Relaxed structures from a DFT study of a Si dangling bond (backed by three Si, a centre of the Pb family) near the interface of HfO2/SiO2 on Si(110)

They can include metastable forms and reference structures, such as a clean host or a free molecule. Learned potentials proposed many of the starting structures, and made any amorphous part.

A periodic cell (H7Hf68O260Si244, net moment 1 μB), relaxed in HSE06:
579
Lattice="10.8885 11.549 0 -10.8885 11.549 0 -0.6497 0.8591 35.8661" pbc="T T T"
Si 2.43 5.879 0.193
Si 2.397 17.409 0.188
Si -2.886 6.001 0.306
Si 1.179 7.911 0.335
Si -4.185 7.98 0.276
Si 6.711 7.979 0.276
Si -8.343 9.866 0.256
Si 2.547 9.865 0.256
Si -2.988 10.04 0.346
Si 7.897 10.041 0.345
Si -2.87 17.552 0.292
Si 1.173 19.464 0.331
Si -4.124 15.513 0.361
Si 6.756 15.512 0.372
Si -4.39 11.932 0.534
Si 6.496 11.933 0.532
Si -2.781 13.6 0.527
Si 8.104 13.6 0.527
Si -8.306 13.685 0.46
Si 2.586 13.69 0.477
Si 1.19 3.981 0.63
Si -9.66 11.776 0.565
Si 1.235 11.777 0.57
Si 1.109 15.496 0.553
Si 3.944 5.975 2.095
Si 3.924 17.516 2.093
Si -5.588 7.911 2.196
Si 5.317 7.919 2.202
Si -7.002 9.803 2.231
Si 3.889 9.801 2.232
Si -1.559 5.991 2.286
Si -0.168 7.923 2.293
Si -1.56 9.858 2.274
Si -5.538 15.618 2.277
Si 5.345 15.619 2.288
Si -1.553 17.532 2.283
Si -0.17 19.471 2.292
Si -1.562 21.407 2.272
Si -1.453 2.099 2.424
Si -0.21 4.065 2.443
Si -5.709 11.757 2.41
Si 5.177 11.759 2.409
Si -6.961 13.73 2.376
Si -1.45 13.65 2.428
Si 3.927 13.729 2.388
Si -0.123 0.174 2.457
Si -0.122 11.723 2.459
Si -0.196 15.609 2.456
Si 2.588 5.99 4.111
Si 2.587 17.54 4.12
Si -2.884 6 4.22
Si -4.273 7.898 4.169
Si 1.188 7.895 4.214
Si 6.624 7.902 4.174
Si -8.324 9.798 4.202
Si -2.896 9.811 4.214
Si 2.566 9.797 4.203
Si 7.997 9.817 4.216
Si -4.249 11.737 4.247
Si 6.64 11.74 4.246
Si -4.231 15.623 4.229
Si 6.658 15.625 4.234
Si -2.884 17.548 4.214
Si 1.186 19.445 4.214
Si 1.199 4.095 4.305
Si -9.643 11.738 4.309
Si 1.245 11.736 4.312
Si -8.354 13.714 4.262
Si -2.907 13.672 4.263
Si 2.537 13.71 4.274
Si 7.984 13.674 4.263
Si 1.205 15.642 4.314
Si -1.53 5.99 6.145
Si 3.909 5.981 6.091
Si -5.612 7.895 6.101
Si 5.276 7.894 6.1
Si -6.956 9.817 6.128
Si -1.531 9.812 6.145
Si 3.934 9.817 6.128
Si -5.614 11.753 6.147
Si 5.277 11.752 6.149
Si -5.608 15.615 6.133
Si 5.282 15.615 6.138
Si -1.532 17.539 6.141
Si 3.912 17.531 6.096
Si -1.529 21.365 6.146
Si -1.523 2.134 6.181
Si -0.167 4.071 6.223
Si -0.151 7.896 6.152
Si -0.172 11.744 6.163
Si 10.719 11.747 6.163
Si -6.96 13.69 6.151
Si -1.524 13.681 6.18
Si 3.932 13.689 6.158
Si -0.169 15.619 6.223
Si -0.152 19.446 6.152
Si -2.904 5.987 8.044
Si -4.282 7.893 8.03
Si 6.606 7.892 8.03
Si -9.663 11.749 8.028
Si 1.224 11.747 8.029
Si -2.905 17.535 8.041
Si 1.207 4.055 8.142
Si 2.576 5.968 8.063
Si 1.228 7.907 8.06
Si -8.308 9.827 8.063
Si -2.918 9.812 8.06
Si 2.581 9.827 8.063
Si 7.971 9.812 8.06
Si -4.261 11.757 8.063
Si 6.63 11.757 8.065
Si -8.318 13.686 8.07
Si -2.893 13.683 8.104
Si 2.57 13.684 8.074
Si 7.997 13.683 8.105
Si -4.256 15.604 8.059
Si 1.207 15.603 8.14
Si 6.634 15.604 8.062
Si 2.575 17.517 8.065
Si 1.227 19.456 8.059
Si -1.476 6.001 9.902
Si -0.195 11.732 9.864
Si -1.477 17.549 9.901
Si -0.195 23.281 9.864
Si -1.487 2.127 10.012
Si 3.911 5.935 10.028
Si -5.646 7.889 9.95
Si -0.141 7.921 9.963
Si 5.243 7.889 9.95
Si -6.983 9.829 10.027
Si -1.54 9.82 9.968
Si 3.906 9.829 10.027
Si -5.626 11.756 9.974
Si 5.263 11.756 9.975
Si -6.999 13.69 10.018
Si -1.488 13.675 10.011
Si 3.889 13.689 10.021
Si -5.586 15.581 10
Si 5.302 15.581 10.002
Si 3.911 17.484 10.029
Si -0.142 19.47 9.963
Si -1.539 21.369 9.968
Si -0.165 4.075 10.069
Si -0.165 15.624 10.068
Si -9.771 11.734 11.747
Si 1.118 11.734 11.747
Si -2.805 6.002 11.789
Si -4.189 7.882 11.774
Si 6.699 7.882 11.774
Si -4.224 11.772 11.846
Si 6.664 11.772 11.847
Si -8.525 13.72 11.845
Si 2.363 13.72 11.847
Si -4.037 15.576 11.794
Si 6.852 15.576 11.796
Si -2.805 17.551 11.788
Si 1.239 7.868 11.87
Si -2.86 9.828 11.927
Si 8.028 9.828 11.928
Si 1.238 19.417 11.87
Si 2.54 5.941 11.982
Si -8.376 9.845 11.96
Si 2.513 9.845 11.96
Si -2.788 13.61 11.972
Si 8.101 13.61 11.973
Si 2.54 17.49 11.983
Si 1.025 4.071 12.122
Si 1.025 15.62 12.122
Si -5.519 15.654 13.519
Si 5.37 15.654 13.52
Si -5.741 11.984 13.596
Si 5.147 11.985 13.597
Si -7.053 13.896 13.589
Si 3.835 13.896 13.59
Si -5.511 8.01 13.67
Si 5.378 8.009 13.67
Si -6.799 9.923 13.731
Si 4.091 9.923 13.732
Si -0.141 11.713 13.692
Si -0.141 23.262 13.692
Si -1.614 5.994 13.792
Si 4.068 6.008 13.791
Si -0.086 7.782 13.774
Si -1.406 9.688 13.826
Si -1.615 17.542 13.791
Si 4.068 17.557 13.792
Si -0.087 19.33 13.774
Si -1.406 21.237 13.827
Si -1.675 1.898 14.101
Si -0.454 3.99 14.139
Si -1.675 13.448 14.101
Si -0.454 15.539 14.138
O -9.669 11.864 14.664
O 1.22 11.864 14.664
H -5.024 12.231 14.848
H 5.865 12.232 14.848
H -2.603 6.204 14.885
H -2.604 17.753 14.884
O -4.545 8.341 14.955
O 6.344 8.339 14.956
O -7.596 14.336 15.116
O 3.293 14.336 15.117
O 0.82 7.796 15.178
O -5.257 15.51 15.186
O 5.632 15.51 15.187
O 0.819 19.344 15.178
O 3.509 5.478 15.281
O -2.148 9.334 15.262
O 3.509 17.027 15.281
O -2.148 20.883 15.263
O -7.045 9.705 15.356
O 3.844 9.704 15.357
O -2.645 13.025 15.392
O 8.243 13.025 15.393
O 0.233 4.227 15.647
O 0.232 15.776 15.647
Si -6.779 15.585 15.833
Si 4.109 15.585 15.835
Si -3.621 9.233 15.925
Si 7.267 9.232 15.926
O -4.04 10.794 16.107
O 6.848 10.793 16.107
Si -9.645 11.529 16.231
Si 1.244 11.53 16.231
O 0.421 10.146 16.364
O 0.421 21.694 16.364
Si 0.911 8.617 16.555
Si -3.269 12.136 16.621
Si 7.619 12.135 16.622
Si 0.911 20.165 16.555
Si -7.457 9.901 16.882
Si 3.432 9.901 16.883
O -8.203 11.341 16.918
O 2.687 11.341 16.917
O -10.387 12.686 17.013
O 0.502 12.687 17.013
Si -0.144 4.495 17.184
O 2.405 8.671 17.172
Si -0.144 16.044 17.184
O 2.405 20.22 17.172
O -1.5 5.374 17.348
O -3.704 8.496 17.344
O 7.185 8.496 17.345
O -1.5 16.923 17.348
O -6.84 15.47 17.422
O 4.048 15.471 17.423
O -4.347 12.97 17.522
O 6.54 12.968 17.522
O -2.098 11.653 17.633
O 8.79 11.652 17.633
O -0.06 8.028 17.674
O -0.06 19.576 17.675
O -0.473 3.159 18.023
O 1.042 5.252 17.985
O -0.473 14.708 18.023
O 1.041 16.801 17.986
O -6.378 9.912 18.087
O 4.51 9.911 18.088
Si 0.478 1.926 18.395
Si 0.478 13.475 18.395
O -3.84 5.89 18.637
O -3.84 17.439 18.639
Si -2.252 5.754 18.702
Si -2.252 17.303 18.704
O -8.955 13.862 19.002
O 1.933 13.862 19.003
Si -4.367 13.356 19.103
Si 6.521 13.355 19.103
O -1.908 7.329 19.153
Hf -4.034 7.941 19.173
Si -0.41 8.002 19.227
O -1.908 18.877 19.154
Hf -4.033 19.49 19.174
Si -0.41 19.551 19.228
O -3.581 14.722 19.339
O 7.307 14.721 19.338
Hf -7.235 15.266 19.337
Hf 3.653 15.265 19.338
Hf -1.764 11.136 19.487
Hf 9.124 11.135 19.488
O -0.105 1.015 19.637
Si 1.24 5.54 19.588
Si -6.662 9.487 19.646
Si 4.226 9.486 19.647
O -0.105 12.564 19.637
Si 1.24 17.088 19.589
O -6.113 7.913 19.664
O 4.776 7.912 19.665
O -5.874 13.609 19.744
O 5.014 13.608 19.745
O 2.825 5.566 19.816
O 2.824 17.114 19.817
O -3.167 9.627 19.873
O 7.722 9.627 19.875
O 0.584 6.983 19.976
O -0.511 9.44 19.961
O -3.618 12.168 19.963
O 7.271 12.168 19.964
O 0.584 18.531 19.977
O -0.511 20.989 19.962
O -1.899 4.989 20.084
O -8.15 9.805 20.131
O 2.739 9.804 20.132
O -1.898 16.538 20.085
O 0.567 4.372 20.47
O 0.567 15.92 20.471
O -5.873 16.336 20.499
O 5.015 16.337 20.498
Hf -3.898 4.556 20.72
O -5.646 10.136 20.716
O 5.243 10.135 20.717
Hf -3.897 16.105 20.721
O -4.19 6.726 21.008
O -4.19 18.275 21.01
Hf -9.275 13.01 21.065
Hf 1.613 13.01 21.066
O -7.886 14.496 21.122
O 3.002 14.496 21.123
Hf 4.492 6.648 21.417
Hf 4.49 18.197 21.416
O -1.851 11.291 21.526
O 9.038 11.291 21.526
Hf -3.971 10.767 21.592
Hf 6.918 10.767 21.593
O -7.714 12.032 21.794
O 3.174 12.031 21.794
Hf -0.796 4.664 21.921
Hf -0.795 16.212 21.922
O 3.094 7.971 22.024
O -10.165 11.201 21.984
O 0.723 11.2 21.984
Hf -6.296 13.653 21.973
Hf 4.592 13.651 21.975
O 3.092 19.519 22.023
O -1.344 7.455 22.098
Hf -8.401 9.999 22.14
Hf 2.488 9.998 22.142
O -4.499 14.614 22.06
O 6.389 14.614 22.058
O -1.344 19.004 22.1
Hf -0.895 9.438 22.228
Hf -0.895 20.987 22.23
O -2.815 5.033 22.515
O -2.814 16.582 22.516
O -3.098 9.214 22.589
O -5.228 12.008 22.623
O 5.658 12.006 22.625
O -3.098 20.764 22.591
O -1.442 2.886 22.699
O -1.442 14.434 22.701
O 1.013 2.158 22.816
O 3.4 5.581 22.789
Hf -3.155 7.128 22.806
O 1.014 13.707 22.818
O 3.399 17.13 22.788
Hf -3.154 18.676 22.809
O 0.949 8.784 22.939
O 0.949 20.334 22.94
O 0.517 5.555 22.982
O 0.517 17.104 22.983
O -5.283 7.398 23.1
O 5.607 7.397 23.102
Hf -0.749 12.43 23.236
Hf 10.138 12.431 23.234
Hf 1.782 6.979 23.447
Hf 1.781 18.528 23.447
O -7.131 14.443 23.714
O 3.756 14.442 23.715
Hf 7.574 14.453 23.748
O -7.104 10.018 23.759
O 3.784 10.017 23.761
Hf -3.314 14.453 23.751
O -1.095 10.495 23.89
O -2.655 12.528 23.882
O 8.232 12.529 23.878
O -1.095 22.046 23.89
O -4.912 16.23 24.453
O 5.974 16.231 24.45
Hf -6.877 16.389 24.527
Hf 4.01 16.39 24.527
Hf -6.01 8.488 24.62
Hf 4.878 8.488 24.622
O -4.609 10.121 24.63
O 6.279 10.12 24.632
Hf -5.922 11.674 24.572
Hf 4.967 11.674 24.575
O -2.558 6.716 24.747
Hf -8.978 13.846 24.731
Hf 1.911 13.845 24.733
O 3.333 7.108 24.831
O -4.835 13.415 24.805
O 6.051 13.416 24.802
O -2.558 18.261 24.75
O 3.332 18.658 24.829
O -10.691 12.704 25.005
O 0.2 12.701 25.007
O 2.091 4.277 25.265
O -7.759 12.326 25.251
O 3.13 12.326 25.255
O 2.09 15.825 25.266
O 0.691 6.8 25.357
Hf -2.612 10.533 25.408
Hf 8.274 10.53 25.408
O 0.691 18.349 25.359
O -2.943 3.517 25.646
O -2.941 15.064 25.648
Hf -3.744 5.443 26.009
O -5.027 7.084 25.998
O -1.206 9.191 25.988
Hf -3.744 16.99 26.014
O -5.027 18.631 26.001
O -1.208 20.738 25.985
Hf -1.09 7.319 26.111
Hf -1.091 18.866 26.114
O -1.985 12.015 26.469
O 8.901 12.013 26.468
O -6.387 9.224 26.593
O 4.503 9.224 26.595
O -5.646 11.8 26.632
O 5.246 11.802 26.637
O 3.895 5.41 26.653
Hf -4.446 13.889 26.747
Hf 6.439 13.895 26.744
O 3.894 16.961 26.653
Hf 1.756 5.675 26.802
Hf 1.756 17.224 26.803
O -9.285 13.599 26.881
O 1.602 13.6 26.884
Hf -10.983 12.07 27.046
O -3.529 9.862 27.081
O 7.358 9.856 27.081
Hf -0.093 12.071 27.05
O -6.478 14.108 27.21
O 4.407 14.112 27.208
O -2.303 6.128 27.321
O -2.304 17.678 27.325
O -9.155 10.833 27.372
O 1.735 10.834 27.378
Hf -7.639 12.348 27.407
Hf 3.25 12.35 27.411
O -4.656 15.817 27.412
O 6.229 15.824 27.407
Hf -6.432 7.335 27.461
Hf 4.456 7.335 27.463
O 0.148 4.673 27.569
O 2.444 7.539 27.608
O 0.147 16.227 27.573
O 2.444 19.09 27.607
Hf -5.18 10.207 27.913
Hf 5.709 10.205 27.916
O -0.127 7.414 27.975
O -0.128 18.968 27.98
Hf 1.116 9.036 28.275
Hf 1.119 20.588 28.272
Hf -6.488 15.734 28.426
Hf 4.401 15.737 28.428
O -0.421 1.76 28.476
O 2.461 4.555 28.471
O -0.493 10.455 28.491
O -4.051 13.152 28.506
O 6.832 13.182 28.511
O -0.42 13.311 28.48
O 2.461 16.105 28.472
O -0.494 22.003 28.484
Hf 1.04 3.047 28.697
Hf 1.039 14.6 28.701
O -5.546 8.503 28.935
O 5.331 8.505 28.943
Hf -1.119 5.669 28.974
O -6.606 11.433 29.011
O 4.286 11.437 29.014
Hf -1.119 17.228 28.982
O -5.984 17.611 29.032
O 4.904 17.614 29.033
O -8.257 13.38 29.262
O 2.633 13.384 29.265
O -2.631 4.62 29.731
O -2.826 11.289 29.695
O 8.05 11.298 29.668
O -2.631 16.172 29.728
Si -1.374 22.196 29.842
Si -1.355 10.65 29.859
Si -3.571 12.698 29.968
Si 7.315 12.708 29.964
O 0.197 4.338 30.134
O 1.729 8.947 30.082
O 0.194 15.896 30.136
O 1.745 20.508 30.077
O -6.209 14.839 30.323
O 4.68 14.847 30.327
O -1.625 9.189 30.392
O -1.672 20.732 30.354
O -1.159 6.743 30.631
Hf -5.522 7.23 30.636
Hf 5.348 7.223 30.641
Hf -6.786 12.685 30.586
Hf 4.104 12.691 30.589
O -2.558 13.745 30.633
O 8.338 13.743 30.634
O -1.171 18.3 30.644
O -0.443 11.505 30.876
O -4.862 12.452 30.898
O 6.029 12.459 30.9
O -0.468 23.037 30.875
O -3.659 7.585 31.033
O -3.679 19.119 31.046
Si -2.713 3.743 31.074
Si -2.718 15.295 31.071
Si -2.093 7.903 31.217
Si -2.116 19.461 31.215
O -6.896 8.393 31.38
O 3.963 8.369 31.392
Si 2.373 8.482 31.509
Si 2.4 20.037 31.496
O 0.426 2.313 31.645
Si 0.057 3.896 31.705
O 0.43 13.877 31.651
Si 0.05 15.457 31.707
Si -5.697 15.594 31.718
Si 5.198 15.6 31.722
O -6.06 17.139 31.705
O 4.85 17.149 31.707
O 1.74 7.057 31.946
O 6.793 15.449 31.883
O -4.1 15.456 31.878
O 1.795 18.597 31.918
O -1.493 4.085 32.108
O -7.596 11.783 32.128
O 3.301 11.785 32.131
Si -11.112 12.447 32.133
Si -0.211 12.459 32.139
O -1.501 15.637 32.108
O 1.113 4.651 32.664
O 1.99 9.529 32.662
O 1.098 16.22 32.667
O 2.002 21.066 32.662
O -1.872 8.277 32.773
O -6.455 14.658 32.827
O 4.431 14.671 32.831
O -1.902 19.879 32.763
O -1.598 12.661 32.941
O 9.283 12.661 32.938
Si -8.607 11.031 33.139
Si 2.287 11.037 33.143
O -10.028 11.786 33.112
O 0.873 11.806 33.122
Si 1.28 6.18 33.211
Si 1.287 17.754 33.186
O -0.191 6.545 33.747
O -0.18 18.18 33.679
Si -1.307 7.635 34.115
Si -1.31 19.234 34.094
O 2.285 6.42 34.483
Si -1.924 12.7 34.514
Si 8.959 12.702 34.51
Si -6.528 14.617 34.455
Si 4.357 14.621 34.458
O 2.269 17.968 34.479
O -8.145 10.94 34.703
O 2.75 10.938 34.706
O -2.488 6.876 34.908
O -2.714 11.334 34.906
O 8.165 11.339 34.902
O -2.739 14.04 34.935
O 8.152 14.047 34.935
O -8.072 14.628 34.93
O 2.816 14.628 34.941
O -2.468 18.444 34.896
H -5.735 8.809 34.95
O -0.623 8.799 35.01
H 5.154 8.805 34.956
O -5.852 13.25 35.015
O 5.037 13.253 35.012
O -5.767 15.964 34.961
O 5.116 15.968 34.968
O -0.632 20.385 35.007
O -0.514 1.238 35.24
O -0.511 12.796 35.248
H -0.486 16.181 35.282
